Relaxed structures from a DFT study of the rock-salt TiC(001) / fcc Rh(111) junction

They can include metastable forms and reference structures, such as a clean host or a free molecule. Learned potentials proposed many of the starting structures, and made any amorphous part.

The stack (C50Rh75Ti50), relaxed in r2SCAN under constraints:
175
Lattice="9.6832 0 0 -0.1863 9.6797 0 0 0 33" pbc="T T F"
C 0 0 6.5
Ti 4.842 0 6.5
Ti 1.918 0.968 6.5
C 6.76 0.968 6.5
C 3.836 1.936 6.5
Ti 8.678 1.936 6.5
C 0.912 2.904 6.5
Ti 5.754 2.904 6.5
Ti 2.83 3.872 6.5
C 7.672 3.872 6.5
Ti -0.093 4.84 6.5
C 4.748 4.84 6.5
C 1.825 5.808 6.5
Ti 6.666 5.808 6.5
Ti 3.743 6.776 6.5
C 8.584 6.776 6.5
Ti 0.819 7.744 6.5
C 5.661 7.744 6.5
C 2.737 8.712 6.5
Ti 7.579 8.712 6.5
Ti 0 0 8.663
C 4.842 0 8.663
C 1.918 0.968 8.663
Ti 6.76 0.968 8.663
Ti 3.836 1.936 8.663
C 8.678 1.936 8.663
Ti 0.912 2.904 8.663
C 5.754 2.904 8.663
C 2.83 3.872 8.663
Ti 7.672 3.872 8.663
C -0.093 4.84 8.663
Ti 4.748 4.84 8.663
Ti 1.825 5.808 8.663
C 6.666 5.808 8.663
C 3.743 6.776 8.663
Ti 8.584 6.776 8.663
C 0.819 7.744 8.663
Ti 5.661 7.744 8.663
Ti 2.737 8.712 8.663
C 7.579 8.712 8.663
Ti 4.843 0 10.82
Ti 1.922 0.963 10.818
C 6.762 0.965 10.816
C 3.84 1.933 10.817
Ti 8.676 1.931 10.815
C 0.913 2.903 10.82
Ti 5.753 2.903 10.819
Ti 2.833 3.876 10.816
C 7.669 3.875 10.82
C 4.745 4.843 10.818
Ti 9.588 4.846 10.816
C 1.825 5.811 10.819
Ti 6.665 5.809 10.82
Ti 3.74 6.775 10.821
C 8.585 6.776 10.823
Ti 0.819 7.744 10.822
C 5.661 7.743 10.834
C 2.737 8.712 10.826
Ti 7.582 8.712 10.82
C 9.496 9.677 10.82
Ti 0.911 2.904 12.929
C 1.919 0.974 12.972
Ti 6.76 0.964 12.973
Ti 3.835 1.938 12.963
C 8.684 1.942 12.966
C 5.757 2.906 12.964
C 2.823 3.868 12.963
Ti 7.672 3.869 12.951
Ti 4.75 4.843 12.976
C 9.587 4.833 12.964
Ti 1.822 5.81 12.976
C 6.663 5.814 12.988
C 3.748 6.786 13.006
Ti 8.576 6.779 12.982
C 0.82 7.746 13.003
Ti 5.66 7.743 12.961
Ti 2.745 8.71 12.981
C 7.575 8.701 13.005
Ti -0.18 9.679 12.977
C 4.659 9.668 12.988
Ti 8.683 1.927 15.041
Ti 5.757 2.897 15.047
Ti 2.82 3.871 15.039
Ti -0.093 4.84 15.036
Ti 4.818 0.037 15.082
Ti 1.912 0.983 15.056
C 6.796 0.983 15.136
C 1.804 5.789 15.148
Ti 6.688 5.775 15.082
Ti 3.765 6.745 15.117
Ti 0.83 7.741 15.113
Ti 7.567 8.739 15.115
C 0.012 0.024 15.158
C 3.875 1.942 15.17
C 7.656 3.86 15.249
C 4.707 4.823 15.156
C 8.585 6.747 15.202
C 2.733 8.748 15.228
C 0.91 2.905 15.33
C 5.661 7.745 15.381
Rh 1.49 5.272 17.147
Rh 0.178 0.6 17.168
Rh 7.202 1.272 17.161
Rh 4.581 1.926 17.195
Rh 9.248 3.335 17.223
Rh 6.706 3.974 17.248
Rh 4.117 4.605 17.173
Rh 8.539 5.952 17.184
Rh 2.634 9.591 17.227
Rh 2.056 2.631 17.263
Rh 5.91 6.556 17.354
Rh 5.255 8.985 17.402
Rh 3.303 7.14 17.554
Rh 0.729 7.786 17.604
Rh 7.848 8.419 17.578
Rh 4.3 0.453 19.513
Rh 1.696 1.091 19.496
Rh 8.776 1.745 19.475
Rh 6.183 2.393 19.46
Rh 3.597 3.029 19.468
Rh 1.014 3.68 19.485
Rh 8.13 4.323 19.485
Rh 5.54 4.963 19.499
Rh 2.927 5.59 19.55
Rh 0.312 6.235 19.577
Rh 7.387 6.888 19.603
Rh 4.79 7.549 19.649
Rh 6.707 9.519 19.594
Rh 2.211 8.223 19.664
Rh 9.31 8.885 19.653
Rh 5.783 0.91 21.735
Rh 3.194 1.548 21.727
Rh 0.598 2.188 21.731
Rh 7.685 2.833 21.723
Rh 5.095 3.473 21.717
Rh 2.503 4.107 21.718
Rh 9.59 4.747 21.728
Rh 6.995 5.395 21.744
Rh 8.375 0.265 21.761
Rh 4.403 6.04 21.764
Rh 1.807 6.686 21.775
Rh 8.89 7.334 21.776
Rh 6.297 7.99 21.777
Rh 3.704 8.645 21.78
Rh 1.104 9.295 21.778
Rh 2.784 0.04 23.918
Rh 0.19 0.685 23.918
Rh 7.278 1.33 23.918
Rh 4.684 1.976 23.918
Rh 2.089 2.621 23.918
Rh 9.178 3.266 23.918
Rh 6.583 3.912 23.918
Rh 3.988 4.557 23.918
Rh 1.394 5.202 23.918
Rh 8.482 5.847 23.918
Rh 5.888 6.493 23.918
Rh 3.293 7.138 23.918
Rh 0.699 7.783 23.918
Rh 7.787 8.429 23.918
Rh 5.193 9.074 23.918
Rh 4.275 0.477 26.113
Rh 1.681 1.122 26.113
Rh 8.769 1.767 26.113
Rh 6.175 2.413 26.113
Rh 3.58 3.058 26.113
Rh 0.985 3.703 26.113
Rh 8.074 4.349 26.113
Rh 5.479 4.994 26.113
Rh 2.885 5.639 26.113
Rh 0.29 6.284 26.113
Rh 7.379 6.93 26.113
Rh 4.784 7.575 26.113
Rh 2.19 8.22 26.113
Rh 9.278 8.866 26.113
Rh 6.684 9.511 26.113

The stack (C50Rh75Ti50), relaxed in r2SCAN under constraints:
175
Lattice="9.6832 0 0 -0.1863 9.6797 0 0 0 33" pbc="T T F"
C 0 0 6.5
Ti 4.842 0 6.5
Ti 1.918 0.968 6.5
C 6.76 0.968 6.5
C 3.836 1.936 6.5
Ti 8.678 1.936 6.5
C 0.912 2.904 6.5
Ti 5.754 2.904 6.5
Ti 2.83 3.872 6.5
C 7.672 3.872 6.5
Ti -0.093 4.84 6.5
C 4.748 4.84 6.5
C 1.825 5.808 6.5
Ti 6.666 5.808 6.5
Ti 3.743 6.776 6.5
C 8.584 6.776 6.5
Ti 0.819 7.744 6.5
C 5.661 7.744 6.5
C 2.737 8.712 6.5
Ti 7.579 8.712 6.5
Ti 0 0 8.663
C 4.842 0 8.663
C 1.918 0.968 8.663
Ti 6.76 0.968 8.663
Ti 3.836 1.936 8.663
C 8.678 1.936 8.663
Ti 0.912 2.904 8.663
C 5.754 2.904 8.663
C 2.83 3.872 8.663
Ti 7.672 3.872 8.663
C -0.093 4.84 8.663
Ti 4.748 4.84 8.663
Ti 1.825 5.808 8.663
C 6.666 5.808 8.663
C 3.743 6.776 8.663
Ti 8.584 6.776 8.663
C 0.819 7.744 8.663
Ti 5.661 7.744 8.663
Ti 2.737 8.712 8.663
C 7.579 8.712 8.663
Ti 1.92 0.969 10.819
C 6.759 0.968 10.82
C 3.832 1.939 10.817
Ti 8.68 1.941 10.815
C 0.91 2.907 10.816
Ti 5.75 2.909 10.818
Ti 2.83 3.872 10.82
C 7.673 3.875 10.82
C 4.749 4.839 10.826
Ti 9.587 4.839 10.82
C 1.825 5.809 10.834
Ti 6.667 5.808 10.822
Ti 3.746 6.777 10.821
C 8.584 6.775 10.823
Ti 0.821 7.743 10.82
C 5.66 7.74 10.819
C 2.741 8.709 10.818
Ti 7.581 8.705 10.816
C -0.183 9.677 10.82
Ti 4.653 9.675 10.816
Ti 6.761 0.968 12.93
Ti 0 0.003 12.95
C 4.849 0.004 12.964
C 1.915 0.966 12.965
Ti 3.837 1.934 12.964
C 8.672 1.93 12.966
Ti 0.912 2.908 12.972
C 5.754 2.898 12.972
C 2.827 3.884 12.988
Ti 7.665 3.873 12.977
Ti 4.741 4.842 12.981
C -0.089 4.85 13.005
Ti 1.826 5.809 12.961
C 6.665 5.806 13.003
C 3.738 6.766 13.006
Ti 8.593 6.772 12.982
C 0.823 7.738 12.988
Ti 5.663 7.741 12.976
Ti 2.736 8.709 12.976
C 7.582 8.718 12.964
Ti 4.853 0.001 15.039
Ti 1.915 0.975 15.048
Ti 8.673 1.946 15.04
Ti 7.579 8.71 15.035
C 0.877 2.889 15.135
Ti 5.761 2.888 15.056
Ti 2.854 3.835 15.082
Ti -0.082 4.812 15.114
Ti 6.654 5.811 15.113
Ti 3.721 6.807 15.117
Ti 0.798 7.776 15.082
C 5.682 7.762 15.148
C 3.797 1.93 15.167
C 7.66 3.847 15.158
C 4.753 4.803 15.23
C 8.585 6.804 15.201
C 2.779 8.729 15.158
C 0.014 0.013 15.256
C 6.762 0.967 15.328
C 1.825 5.806 15.379
Rh 6.006 8.276 17.148
Rh 8.121 0.532 17.219
Rh 3.102 1.942 17.193
Rh 0.48 2.596 17.16
Rh 7.503 3.268 17.167
Rh 4.861 3.957 17.228
Rh 8.639 7.596 17.182
Rh 3.378 8.942 17.175
Rh 5.628 1.238 17.263
Rh 0.792 9.572 17.251
Rh 2.241 4.562 17.406
Rh 1.586 6.991 17.35
Rh 9.333 5.128 17.579
Rh 6.769 5.762 17.603
Rh 4.194 6.407 17.551
Rh 6.669 0.188 19.484
Rh 4.086 0.838 19.468
Rh 1.5 1.475 19.461
Rh 8.59 2.123 19.474
Rh 5.986 2.776 19.496
Rh 3.382 3.414 19.513
Rh 4.569 7.957 19.549
Rh 1.957 8.584 19.499
Rh 9.049 9.225 19.485
Rh 0.79 4.027 19.595
Rh 2.707 5.999 19.648
Rh 0.109 6.66 19.603
Rh 7.184 7.313 19.577
Rh 7.87 4.662 19.653
Rh 5.286 5.325 19.664
Rh 2.588 0.395 21.717
Rh -0.002 1.034 21.723
Rh 7.085 1.68 21.73
Rh 4.489 2.319 21.727
Rh 1.9 2.958 21.735
Rh 0.502 8.153 21.744
Rh 7.59 8.8 21.727
Rh 4.994 9.44 21.717
Rh 8.991 3.602 21.761
Rh 6.392 4.253 21.778
Rh 3.792 4.902 21.78
Rh 1.199 5.557 21.777
Rh 8.289 6.213 21.775
Rh 5.69 6.862 21.775
Rh 3.093 7.507 21.764
Rh 8.188 0.601 23.918
Rh 5.594 1.247 23.918
Rh 2.999 1.892 23.918
Rh 0.405 2.537 23.918
Rh 7.493 3.183 23.918
Rh 4.899 3.828 23.918
Rh 2.304 4.473 23.918
Rh 9.393 5.119 23.918
Rh 6.798 5.764 23.918
Rh 4.203 6.409 23.918
Rh 1.609 7.054 23.918
Rh 8.697 7.7 23.918
Rh 6.103 8.345 23.918
Rh 3.508 8.99 23.918
Rh 0.913 9.636 23.918
Rh 6.697 0.164 26.112
Rh 4.103 0.81 26.112
Rh 1.508 1.455 26.112
Rh 8.597 2.1 26.112
Rh 6.002 2.746 26.112
Rh 3.407 3.391 26.112
Rh 0.813 4.036 26.112
Rh 7.901 4.682 26.112
Rh 5.307 5.327 26.112
Rh 2.712 5.972 26.112
Rh 0.118 6.618 26.112
Rh 7.206 7.263 26.112
Rh 4.612 7.908 26.112
Rh 2.017 8.553 26.112
Rh 9.106 9.199 26.112

The stack (C50Rh75Ti50), relaxed in r2SCAN under constraints:
175
Lattice="9.6832 0 0 -0.1863 9.6797 0 0 0 33" pbc="T T F"
C 0 0 6.5
Ti 4.842 0 6.5
Ti 1.918 0.968 6.5
C 6.76 0.968 6.5
C 3.836 1.936 6.5
Ti 8.678 1.936 6.5
C 0.912 2.904 6.5
Ti 5.754 2.904 6.5
Ti 2.83 3.872 6.5
C 7.672 3.872 6.5
Ti -0.093 4.84 6.5
C 4.748 4.84 6.5
C 1.825 5.808 6.5
Ti 6.666 5.808 6.5
Ti 3.743 6.776 6.5
C 8.584 6.776 6.5
Ti 0.819 7.744 6.5
C 5.661 7.744 6.5
C 2.737 8.712 6.5
Ti 7.579 8.712 6.5
Ti 0 0 8.663
C 4.842 0 8.663
C 1.918 0.968 8.663
Ti 6.76 0.968 8.663
Ti 3.836 1.936 8.663
C 8.678 1.936 8.663
Ti 0.912 2.904 8.663
C 5.754 2.904 8.663
C 2.83 3.872 8.663
Ti 7.672 3.872 8.663
C -0.093 4.84 8.663
Ti 4.748 4.84 8.663
Ti 1.825 5.808 8.663
C 6.666 5.808 8.663
C 3.743 6.776 8.663
Ti 8.584 6.776 8.663
C 0.819 7.744 8.663
Ti 5.661 7.744 8.663
Ti 2.737 8.712 8.663
C 7.579 8.712 8.663
Ti 4.838 0.004 10.819
C 9.682 0.003 10.818
Ti 1.917 0.968 10.821
C 6.761 0.97 10.822
C 3.836 1.935 10.83
Ti 8.676 1.935 10.821
C 0.912 2.904 10.832
Ti 5.755 2.904 10.821
Ti 2.832 3.873 10.821
C 7.671 3.87 10.821
Ti -0.09 4.837 10.82
C 4.749 4.836 10.817
C 1.829 5.805 10.818
Ti 6.667 5.801 10.814
Ti 3.74 6.773 10.817
C 8.586 6.774 10.821
Ti 0.822 7.746 10.819
C 5.66 7.745 10.821
C 2.733 8.715 10.817
Ti 7.579 8.717 10.815
Ti 8.584 6.778 12.941
Ti 5.662 7.743 12.935
Ti -0.001 0.003 12.974
C 1.917 0.98 12.995
Ti 6.752 0.97 12.979
Ti 3.831 1.936 12.975
C 8.681 1.942 13.005
Ti 0.916 2.904 12.97
C 5.751 2.898 13.003
C 2.829 3.861 13
Ti 7.68 3.867 12.98
C -0.091 4.84 12.979
Ti 4.749 4.837 12.973
Ti 1.823 5.808 12.972
C 6.671 5.814 12.96
C 3.749 6.78 12.964
C 0.814 7.741 12.967
Ti 2.739 8.712 12.97
C 7.574 8.705 12.967
C 4.654 9.677 12.978
Ti 6.669 5.799 15.026
Ti 3.751 6.777 15.042
Ti 7.575 8.721 15.041
Ti 1.942 0.935 15.095
Ti 8.691 1.916 15.115
Ti 5.741 2.919 15.114
Ti 2.806 3.907 15.103
C 4.776 4.857 15.137
Ti 9.575 4.864 15.067
Ti 0.811 7.75 15.05
Ti 4.667 9.659 15.067
C 9.466 9.662 15.143
C 6.753 0.94 15.176
C 7.676 3.898 15.173
C 1.866 5.822 15.16
C 2.696 8.701 15.16
C 3.838 1.911 15.279
C 0.911 2.917 15.317
C 8.587 6.786 15.292
C 5.661 7.736 15.308
Rh 5.14 5.283 17.145
Rh 6.633 0.277 17.181
Rh 7.772 4.596 17.16
Rh 2.512 5.938 17.18
Rh 7.098 7.227 17.202
Rh 2.057 8.627 17.185
Rh 9.106 9.277 17.165
Rh 3.994 0.948 17.271
Rh 0.718 3.969 17.297
Rh -0.058 6.573 17.26
Rh 4.596 7.936 17.265
Rh 1.381 1.53 17.472
Rh 3.334 3.389 17.509
Rh 8.475 2.117 17.592
Rh 5.912 2.755 17.598
Rh 2.52 0.405 19.535
Rh 3.705 4.949 19.529
Rh 1.098 5.579 19.492
Rh 8.193 6.222 19.481
Rh 5.628 6.866 19.477
Rh 3.042 7.512 19.465
Rh 0.453 8.15 19.468
Rh 7.542 8.803 19.48
Rh 4.938 9.453 19.506
Rh 9.608 1.02 19.617
Rh 1.847 3.002 19.636
Rh 8.93 3.66 19.591
Rh 6.32 4.311 19.567
Rh 7.008 1.662 19.661
Rh 4.429 2.328 19.664
Rh 9.324 5.15 21.738
Rh 6.729 5.797 21.722
Rh 4.133 6.434 21.713
Rh 1.542 7.069 21.718
Rh 8.634 7.711 21.726
Rh 6.037 8.355 21.73
Rh 3.442 8.995 21.727
Rh 0.854 9.634 21.745
Rh 8.129 0.601 21.767
Rh 5.53 1.251 21.781
Rh 2.931 1.902 21.781
Rh 0.34 2.559 21.776
Rh 7.428 3.212 21.775
Rh 4.828 3.859 21.772
Rh 2.234 4.504 21.758
Rh 6.633 0.18 23.918
Rh 4.038 0.825 23.918
Rh 1.444 1.471 23.918
Rh 8.532 2.116 23.918
Rh 5.938 2.761 23.918
Rh 3.343 3.406 23.918
Rh 0.749 4.052 23.918
Rh 7.837 4.697 23.918
Rh 5.242 5.342 23.918
Rh 2.648 5.988 23.918
Rh 0.053 6.633 23.918
Rh 7.142 7.278 23.918
Rh 4.547 7.924 23.918
Rh 1.953 8.569 23.918
Rh 9.041 9.214 23.918
Rh 2.547 0.388 26.112
Rh 9.636 1.034 26.112
Rh 7.041 1.679 26.112
Rh 4.447 2.324 26.112
Rh 1.852 2.97 26.112
Rh 8.941 3.615 26.112
Rh 6.346 4.26 26.112
Rh 3.751 4.905 26.112
Rh 1.157 5.551 26.112
Rh 8.245 6.196 26.112
Rh 5.651 6.841 26.112
Rh 3.056 7.487 26.112
Rh 0.462 8.132 26.112
Rh 7.55 8.777 26.112
Rh 4.956 9.423 26.112

The stack (C50Rh75Ti50), relaxed in r2SCAN under constraints:
175
Lattice="9.6832 0 0 -0.1863 9.6797 0 0 0 33" pbc="T T F"
C 0 0 6.5
Ti 4.842 0 6.5
Ti 1.918 0.968 6.5
C 6.76 0.968 6.5
C 3.836 1.936 6.5
Ti 8.678 1.936 6.5
C 0.912 2.904 6.5
Ti 5.754 2.904 6.5
Ti 2.83 3.872 6.5
C 7.672 3.872 6.5
Ti -0.093 4.84 6.5
C 4.748 4.84 6.5
C 1.825 5.808 6.5
Ti 6.666 5.808 6.5
Ti 3.743 6.776 6.5
C 8.584 6.776 6.5
Ti 0.819 7.744 6.5
C 5.661 7.744 6.5
C 2.737 8.712 6.5
Ti 7.579 8.712 6.5
Ti 0 0 8.663
C 4.842 0 8.663
C 1.918 0.968 8.663
Ti 6.76 0.968 8.663
Ti 3.836 1.936 8.663
C 8.678 1.936 8.663
Ti 0.912 2.904 8.663
C 5.754 2.904 8.663
C 2.83 3.872 8.663
Ti 7.672 3.872 8.663
C -0.093 4.84 8.663
Ti 4.748 4.84 8.663
Ti 1.825 5.808 8.663
C 6.666 5.808 8.663
C 3.743 6.776 8.663
Ti 8.584 6.776 8.663
C 0.819 7.744 8.663
Ti 5.661 7.744 8.663
Ti 2.737 8.712 8.663
C 7.579 8.712 8.663
C 0 0.004 10.817
Ti 4.84 0.001 10.819
Ti 1.915 0.967 10.821
C 6.76 0.969 10.821
C 3.836 1.935 10.835
Ti 8.677 1.936 10.822
C 0.912 2.904 10.825
Ti 5.758 2.904 10.82
Ti 2.831 3.872 10.82
C 7.671 3.869 10.819
Ti -0.089 4.834 10.818
C 4.751 4.837 10.815
C 1.829 5.804 10.815
Ti 6.664 5.802 10.813
Ti 3.741 6.775 10.819
C 8.585 6.775 10.819
Ti 0.822 7.749 10.815
C 5.658 7.747 10.82
C 2.733 8.715 10.816
Ti 7.576 8.719 10.814
Ti 8.582 6.776 12.927
Ti 5.66 7.74 12.947
C 4.837 0.006 12.984
Ti 9.681 0.005 12.973
C 1.922 0.979 13.006
Ti 6.751 0.973 12.981
Ti 3.835 1.935 12.96
C 8.678 1.939 13.001
Ti 0.919 2.901 12.982
C 5.749 2.893 13.005
C 2.835 3.858 12.985
Ti 7.678 3.869 12.975
C -0.093 4.846 12.967
Ti 4.75 4.833 12.972
Ti 1.824 5.81 12.962
C 6.672 5.813 12.96
C 3.747 6.778 12.961
C 0.811 7.741 12.957
Ti 2.738 8.717 12.975
C 7.574 8.706 12.957
Ti 6.671 5.794 15.035
Ti 3.746 6.768 15.044
Ti 0.807 7.743 15.029
Ti 7.579 8.716 15.022
Ti 1.935 0.941 15.124
Ti 8.689 1.936 15.119
Ti 5.747 2.928 15.124
Ti 2.807 3.909 15.082
C 4.784 4.852 15.132
Ti 9.584 4.857 15.05
Ti 4.674 9.646 15.078
C 9.474 9.664 15.144
C 6.759 0.94 15.192
C 0.906 2.942 15.217
C 7.683 3.892 15.152
C 1.863 5.815 15.157
C 2.695 8.694 15.152
C 8.581 6.78 15.325
C 5.655 7.728 15.262
C 3.835 1.937 15.391
Rh 7.838 4.469 17.146
Rh 5.174 5.153 17.145
Rh 9.15 9.152 17.127
Rh 6.702 0.164 17.155
Rh 0.795 3.767 17.2
Rh 2.545 5.799 17.168
Rh 0.024 6.508 17.242
Rh 7.213 7.219 17.182
Rh 4.677 7.859 17.238
Rh 2.097 8.482 17.151
Rh 4.074 0.758 17.336
Rh 3.41 3.186 17.406
Rh 1.473 1.32 17.579
Rh 8.573 1.976 17.633
Rh 6 2.625 17.609
Rh 2.271 4.328 19.509
Rh 9.358 4.968 19.489
Rh 6.756 5.624 19.469
Rh 4.158 6.269 19.46
Rh 1.572 6.895 19.461
Rh 8.667 7.536 19.478
Rh 6.102 8.184 19.481
Rh 3.507 8.831 19.496
Rh 8.154 0.406 19.586
Rh 5.548 1.063 19.611
Rh 4.855 3.716 19.615
Rh 0.892 9.447 19.562
Rh 2.961 1.741 19.667
Rh 0.379 2.414 19.684
Rh 7.466 3.077 19.676
Rh 5.281 5.191 21.749
Rh 2.688 5.827 21.732
Rh 0.095 6.467 21.738
Rh 7.18 7.111 21.739
Rh 4.585 7.751 21.742
Rh 1.995 8.389 21.739
Rh 9.082 9.034 21.748
Rh 6.668 0.002 21.758
Rh 4.07 0.645 21.779
Rh 1.473 1.293 21.804
Rh 8.56 1.945 21.802
Rh 5.963 2.595 21.792
Rh 3.37 3.248 21.779
Rh 0.785 3.901 21.768
Rh 7.876 4.549 21.764
Rh 2.583 0.221 23.925
Rh -0.012 0.866 23.925
Rh 7.077 1.511 23.925
Rh 4.482 2.157 23.925
Rh 1.887 2.802 23.925
Rh 8.976 3.447 23.925
Rh 6.381 4.092 23.925
Rh 3.787 4.738 23.925
Rh 1.192 5.383 23.925
Rh 8.281 6.028 23.925
Rh 5.686 6.674 23.925
Rh 3.091 7.319 23.925
Rh 0.497 7.964 23.925
Rh 7.585 8.61 23.925
Rh 4.991 9.255 23.925
Rh 8.18 0.429 26.119
Rh 5.585 1.074 26.119
Rh 2.991 1.72 26.119
Rh 0.396 2.365 26.119
Rh 7.485 3.01 26.119
Rh 4.89 3.656 26.119
Rh 2.296 4.301 26.119
Rh 9.384 4.946 26.119
Rh 6.79 5.591 26.119
Rh 4.195 6.237 26.119
Rh 1.6 6.882 26.119
Rh 8.689 7.527 26.119
Rh 6.094 8.173 26.119
Rh 3.5 8.818 26.119
Rh 0.905 9.463 26.119

The stack (C50Rh74Ti50), relaxed in r2SCAN under constraints:
174
Lattice="9.6832 0 0 -0.1863 9.6797 0 0 0 33" pbc="T T F"
C 0 0 6.5
Ti 4.842 0 6.5
Ti 1.918 0.968 6.5
C 6.76 0.968 6.5
C 3.836 1.936 6.5
Ti 8.678 1.936 6.5
C 0.912 2.904 6.5
Ti 5.754 2.904 6.5
Ti 2.83 3.872 6.5
C 7.672 3.872 6.5
Ti -0.093 4.84 6.5
C 4.748 4.84 6.5
C 1.825 5.808 6.5
Ti 6.666 5.808 6.5
Ti 3.743 6.776 6.5
C 8.584 6.776 6.5
Ti 0.819 7.744 6.5
C 5.661 7.744 6.5
C 2.737 8.712 6.5
Ti 7.579 8.712 6.5
Ti 0 0 8.663
C 4.842 0 8.663
C 1.918 0.968 8.663
Ti 6.76 0.968 8.663
Ti 3.836 1.936 8.663
C 8.678 1.936 8.663
Ti 0.912 2.904 8.663
C 5.754 2.904 8.663
C 2.83 3.872 8.663
Ti 7.672 3.872 8.663
C -0.093 4.84 8.663
Ti 4.748 4.84 8.663
Ti 1.825 5.808 8.663
C 6.666 5.808 8.663
C 3.743 6.776 8.663
Ti 8.584 6.776 8.663
C 0.819 7.744 8.663
Ti 5.661 7.744 8.663
Ti 2.737 8.712 8.663
C 7.579 8.712 8.663
Ti 1.915 0.966 10.813
C 6.762 0.967 10.82
C 3.837 1.938 10.817
Ti 8.678 1.94 10.818
C 0.908 2.907 10.814
Ti 5.756 2.913 10.815
Ti 2.828 3.877 10.817
C 7.669 3.877 10.819
C 4.752 4.843 10.824
Ti 9.585 4.839 10.819
C 1.824 5.807 10.826
Ti 6.664 5.807 10.83
Ti 3.747 6.775 10.819
C 8.581 6.774 10.835
Ti 0.82 7.743 10.817
C 5.662 7.74 10.82
C 2.738 8.708 10.813
Ti 7.58 8.707 10.818
C -0.184 9.676 10.814
Ti 4.658 9.674 10.812
C 1.925 0.971 12.95
Ti 6.761 0.972 12.938
Ti 3.84 1.938 12.931
C 4.849 0.005 12.95
C 8.67 1.935 12.961
Ti 0.913 2.901 12.96
C 5.751 2.904 12.967
C 2.833 3.87 12.969
Ti 7.664 3.887 12.986
Ti 4.748 4.846 12.985
C 9.585 4.853 12.988
Ti 1.818 5.807 12.966
C 3.741 6.768 12.992
Ti 8.58 6.769 12.97
C 0.811 7.731 12.992
Ti 5.674 7.732 12.984
Ti 2.739 8.71 12.96
C 7.582 8.706 12.978
Ti 9.493 9.676 12.964
C 6.67 5.815 13.05
Ti 1.929 0.966 15.019
Ti 8.671 1.946 15.037
Ti 5.752 2.922 15.037
Ti 4.664 9.668 15.009
C 0.037 0.012 15.149
C 0.876 2.892 15.141
Ti 2.847 3.849 15.05
Ti -0.064 4.798 15.074
Ti 3.718 6.795 15.083
Ti 0.796 7.777 15.087
C 2.766 8.727 15.117
Ti 7.562 8.735 15.06
C 7.633 3.864 15.159
C 4.746 4.828 15.197
Ti 6.658 5.809 15.221
C 5.667 7.757 15.172
C 6.76 0.976 15.282
C 3.841 1.926 15.28
C 1.828 5.779 15.253
C 8.577 6.761 15.39
Rh 5.79 8.368 17.15
Rh 3.167 9.139 17.116
Rh 0.718 0.151 17.158
Rh 7.82 0.75 17.22
Rh 5.298 1.401 17.165
Rh 2.786 2.118 17.219
Rh 0.245 2.828 17.162
Rh 7.284 3.49 17.169
Rh 4.655 4.149 17.181
Rh 1.988 4.822 17.234
Rh 8.418 7.881 17.294
Rh 9.005 5.455 17.385
Rh 3.936 6.598 17.538
Rh 1.362 7.261 17.45
Rh 6.385 0.405 19.421
Rh 3.826 1.055 19.418
Rh 1.232 1.712 19.415
Rh 8.324 2.348 19.405
Rh 5.737 3.006 19.418
Rh 3.134 3.648 19.447
Rh 8.783 9.449 19.445
Rh 0.513 4.288 19.454
Rh 7.589 4.913 19.484
Rh 5.073 5.546 19.524
Rh 6.929 7.487 19.467
Rh 4.337 8.164 19.494
Rh 1.713 8.818 19.475
Rh 2.444 6.197 19.597
Rh 9.526 6.868 19.562
Rh 2.328 0.621 21.646
Rh 9.42 1.262 21.653
Rh 6.827 1.899 21.654
Rh 4.232 2.543 21.66
Rh 1.636 3.186 21.658
Rh 8.724 3.828 21.662
Rh 6.138 4.472 21.682
Rh 3.543 5.118 21.7
Rh 0.93 5.768 21.704
Rh 8.022 6.419 21.691
Rh 5.44 7.069 21.685
Rh 2.838 7.722 21.7
Rh 0.238 8.371 21.687
Rh 7.33 9.007 21.659
Rh 4.737 9.658 21.654
Rh 0.841 0.174 23.841
Rh 7.93 0.82 23.841
Rh 5.335 1.465 23.841
Rh 2.74 2.11 23.841
Rh 0.146 2.755 23.841
Rh 7.234 3.401 23.841
Rh 4.64 4.046 23.841
Rh 2.045 4.691 23.841
Rh 9.134 5.337 23.841
Rh 6.539 5.982 23.841
Rh 3.945 6.627 23.841
Rh 1.35 7.273 23.841
Rh 8.438 7.918 23.841
Rh 5.844 8.563 23.841
Rh 3.249 9.209 23.841
Rh 6.439 0.383 26.036
Rh 3.844 1.028 26.036
Rh 1.249 1.673 26.036
Rh 8.338 2.318 26.036
Rh 5.743 2.964 26.036
Rh 3.149 3.609 26.036
Rh 0.554 4.254 26.036
Rh 7.643 4.9 26.036
Rh 5.048 5.545 26.036
Rh 2.453 6.19 26.036
Rh 9.542 6.836 26.036
Rh 6.947 7.481 26.036
Rh 4.353 8.126 26.036
Rh 1.758 8.772 26.036
Rh 8.847 9.417 26.036
